Relaxed surfaces of Zr4AlC2 (Cmcm)

Miller indices refer to the conventional cell with roughly a = 3.4 Å, b = 11.3 Å, c = 11.8 Å. A slab's termination, or an adsorbate's site, needn't be the most stable one. Unless it was free, the lattice is the bulk crystal's, which may come from another functional.

A (001) slab (2 Al, 4 C and 8 Zr atoms), relaxed in PBEsol with the first 5 atoms held:
14
Lattice="3.3901 0 0 1.6951 5.6681 0 0 0 25.1504" pbc="T T F"
Zr 0 0 10.468
C 1.695 1.54 11.181
Zr 3.39 2.959 11.714
Zr 1.695 0.91 13.436
Al 1.695 4.426 13.436
Al 3.39 1.306 7.394
Zr 3.39 4.705 7.676
Zr 1.695 2.683 9.207
C 3.39 4.138 9.784
Zr 3.39 2.912 15.129
C 1.695 1.523 15.759
Zr 1.695 5.63 16.296
C 3.39 4.06 17.086
Zr 1.695 2.731 17.639

A (001) slab (4 Al, 8 C and 16 Zr atoms), relaxed in PBEsol:
28
Lattice="5.9161 0 0 -1.9426 6.496 0 0 0 26.8723" pbc="T T F"
Zr 5.117 1.468 7.945
Al 4.057 4.575 8.119
Zr 1.225 5.534 9.146
Zr 2.22 2.326 9.185
C 4.063 1.081 9.723
C 3.037 4.343 9.847
Zr -0.844 3.159 10.587
Zr -1.821 6.411 10.555
C 0.164 5.233 11.126
C 1.146 1.986 11.184
Zr 2.963 0.757 11.69
Zr 1.979 4.01 11.721
Zr 0.538 1.807 13.439
Al 3.889 2.808 13.441
Zr -0.433 5.055 13.433
Al 2.917 6.056 13.431
Zr 2.95 0.762 15.151
Zr 1.992 4.005 15.183
C 1.135 1.985 15.746
C 0.175 5.234 15.688
Zr -0.85 3.163 16.317
Zr -1.815 6.407 16.286
C 4.008 1.095 17.025
C 3.091 4.329 17.149
Zr 2.197 2.286 17.726
Zr 1.249 5.574 17.687
Al 5.028 1.327 18.754
Zr 4.145 4.716 18.927

A (130) slab (10 Al, 20 C and 40 Zr atoms), relaxed in PBEsol:
70
Lattice="7.6149 0 0 0 11.8723 0 0 0 26.7526" pbc="T T F"
Al 7.411 8.904 7.404
Zr 2.594 8.904 7.799
Zr 5.285 7.094 7.854
Zr 5.285 10.714 7.854
C 3.135 6.684 8.147
C 3.135 11.124 8.147
Zr 0.803 6.032 8.538
Zr 0.803 11.777 8.538
C 6.131 0.724 8.572
C 6.131 5.212 8.572
Zr 3.938 1.249 8.923
Al 1.675 2.968 8.908
Zr 6.606 2.968 8.941
Zr 3.938 4.687 8.923
Al 5.313 8.904 9.991
Zr 0.447 8.904 10.146
Zr 3.082 7.196 10.372
Zr 3.082 10.613 10.372
C 0.823 6.646 10.638
C 0.823 11.163 10.638
Zr 6.158 5.948 10.881
Zr 6.158 11.861 10.881
C 3.908 0.729 11.098
C 3.908 5.207 11.098
Zr 1.717 1.268 11.357
Zr 1.717 4.668 11.357
Zr 4.389 2.968 11.5
Al 7.094 2.968 11.673
Al 2.961 8.904 12.579
Zr 0.763 7.174 12.83
Zr 5.695 8.904 12.758
Zr 0.763 10.634 12.83
C 6.193 6.659 13.157
C 6.193 11.149 13.157
Zr 3.91 0 13.376
Zr 3.91 5.936 13.376
C 1.627 0.723 13.595
C 1.627 5.213 13.595
Zr 7.057 1.238 13.923
Zr 7.057 4.698 13.923
Zr 2.125 2.968 13.995
Al 4.86 2.968 14.174
Al 0.727 8.904 15.08
Zr 3.432 8.904 15.253
Zr 6.104 7.204 15.396
Zr 6.104 10.604 15.396
C 3.912 6.665 15.654
C 3.912 11.143 15.654
Zr 1.662 0.012 15.871
Zr 1.662 5.924 15.871
C 6.997 0.709 16.115
C 6.997 5.227 16.115
Zr 4.738 1.26 16.381
Zr 4.738 4.677 16.381
Zr 7.374 2.968 16.607
Al 2.507 2.968 16.762
Zr 3.883 7.185 17.83
Zr 1.215 8.904 17.812
Al 6.145 8.904 17.845
Zr 3.883 10.623 17.83
Zr 7.017 0.096 18.215
Zr 7.017 5.84 18.215
C 1.69 6.66 18.181
C 1.69 11.148 18.181
C 4.686 0.748 18.605
C 4.686 5.188 18.605
Zr 2.536 1.158 18.898
Zr 2.536 4.778 18.898
Zr 5.227 2.968 18.953
Al 0.41 2.968 19.348

A (023) slab (16 Al, 32 C and 64 Zr atoms), relaxed in PBEsol:
112
Lattice="6.7802 0 0 1.6951 20.7388 0 0 0 27.9792" pbc="T T F"
Zr 1.695 17.434 7.915
Zr 3.391 2.076 7.961
Zr 6.78 2.133 7.972
Zr 3.301 20.245 8.034
Zr 6.871 20.245 8.033
Zr 3.391 6.312 8.396
Zr 6.78 6.306 8.398
C 1.693 7.657 8.794
C 5.087 7.658 8.794
Al 1.713 4.033 9.021
Al 5.067 4.033 9.022
Al 1.694 14.607 9.1
C 3.284 18.253 9.076
C 6.888 18.254 9.075
C 3.391 0.329 9.241
Al 5.087 14.589 9.184
C 6.781 0.413 9.332
Zr 3.391 9.236 9.345
Zr 6.779 9.236 9.345
C 1.696 10.852 9.472
C 5.084 10.852 9.468
Zr 3.389 12.376 9.702
Zr 6.782 12.375 9.696
Zr 5.087 19.011 10.17
Zr 1.696 19.183 10.405
Zr 3.366 16.378 10.48
Zr 6.805 16.38 10.481
Zr 1.7 1.256 10.777
Zr 5.081 1.257 10.776
Zr 1.693 6.788 11.007
Zr 5.087 6.788 11.008
Zr 3.39 4.162 11.262
Zr 6.781 4.162 11.255
Zr 1.7 10.811 11.715
Zr 5.081 10.81 11.712
C 3.39 12.282 12.003
C 6.781 12.276 11.984
C 3.39 2.093 12.24
C 6.78 2.089 12.24
Al 3.391 8.58 12.266
Al 6.78 8.588 12.273
Zr 5.093 13.931 12.333
Zr 1.688 13.953 12.313
C 1.694 5.032 12.512
C 5.087 5.032 12.512
Al 3.481 19.269 12.527
Al 6.69 19.261 12.526
C 3.386 15.602 12.66
C 6.783 15.609 12.657
Zr 5.076 17.052 13.048
Zr 1.702 17.107 13.052
Zr 1.69 2.967 13.466
Zr 5.09 2.968 13.466
Zr 6.777 0.265 13.699
Zr 3.394 0.33 13.751
Zr 3.39 5.896 13.99
Zr 6.781 5.898 13.989
Zr 6.777 11.463 14.228
Zr 3.394 11.528 14.281
Zr 1.7 8.826 14.513
Zr 5.08 8.825 14.513
Zr 3.383 15.425 14.927
Zr 6.789 15.48 14.931
C 1.699 16.93 15.319
C 5.082 16.923 15.322
C 1.697 6.762 15.467
C 5.083 6.761 15.468
Al 1.604 13.263 15.452
Al 5.176 13.271 15.453
Zr 6.772 18.601 15.646
Al 3.391 3.205 15.706
Al 6.78 3.213 15.713
C 3.39 9.704 15.739
C 6.78 9.7 15.739
Zr 3.398 18.579 15.666
C 1.696 20.25 15.976
C 5.084 20.256 15.995
Zr 1.69 0.982 16.264
Zr 5.09 0.983 16.267
Zr 3.39 7.631 16.724
Zr 6.78 7.631 16.717
Zr 1.697 5.005 16.972
Zr 5.083 5.005 16.971
Zr 1.69 10.537 17.202
Zr 5.09 10.537 17.203
Zr 1.719 16.154 17.5
Zr 5.061 16.152 17.498
Zr 3.389 13.349 17.574
Zr 6.779 13.521 17.81
Zr 1.696 20.156 18.278
Zr 5.084 20.157 18.283
C 1.694 0.942 18.507
C 5.086 0.941 18.511
Zr 3.391 2.557 18.634
Zr 6.779 2.557 18.634
C 3.39 11.38 18.648
C 6.78 11.465 18.738
Al 6.778 17.943 18.795
C 1.802 14.279 18.904
C 4.978 14.278 18.905
Al 3.391 17.925 18.879
Al 1.677 7.76 18.959
Al 5.103 7.761 18.958
C 1.697 4.137 19.185
C 5.084 4.135 19.185
Zr 3.39 5.487 19.582
Zr 6.78 5.481 19.584
Zr 1.784 12.287 19.945
Zr 4.995 12.287 19.946
Zr 3.39 9.661 20.007
Zr 6.779 9.717 20.018
Zr 3.39 15.097 20.064

A (011) slab (6 Al, 12 C and 24 Zr atoms), relaxed in PBEsol with the first 18 atoms held:
42
Lattice="3.3901 0 0 0 16.4152 0 0 0 27.4794" pbc="T T F"
Zr 1.695 6.307 11.599
Al 0 0.531 11.652
Zr 1.695 14.688 11.781
Zr 0 8.968 11.892
C 1.695 4.083 12.107
C 0 6.902 12.994
Zr 1.695 2.017 13.209
Zr 0 12.712 13.321
Al 1.695 10.454 13.449
Zr 0 4.678 13.502
C 1.695 14.078 13.979
Zr 1.695 7.45 14.6
Zr 0 15.657 14.6
C 1.695 0.822 15.222
Zr 0 10.222 15.699
Al 1.695 4.445 15.752
Zr 0 2.187 15.88
Zr 1.695 12.882 15.992
Zr 0 2.269 7.516
Zr 1.695 4.847 7.898
C 0 0.198 8.236
C 1.695 2.916 8.88
Zr 0 14.524 9.116
Zr 1.695 8.952 9.239
Al 0 6.564 9.336
Zr 1.695 0.727 9.478
C 0 10.222 9.865
Zr 0 3.542 10.521
Zr 1.695 11.727 10.628
C 0 13.313 11.08
C 0 7.996 16.22
C 1.695 10.846 17.121
Zr 0 5.977 17.314
Zr 1.695 0.253 17.495
Zr 1.695 8.61 17.655
Al 0 14.339 17.708
C 0 1.694 18.061
Zr 0 11.333 18.423
Zr 1.695 3.256 18.486
C 0 4.726 19.324
Zr 1.695 5.961 19.988
Al 0 8.396 19.963
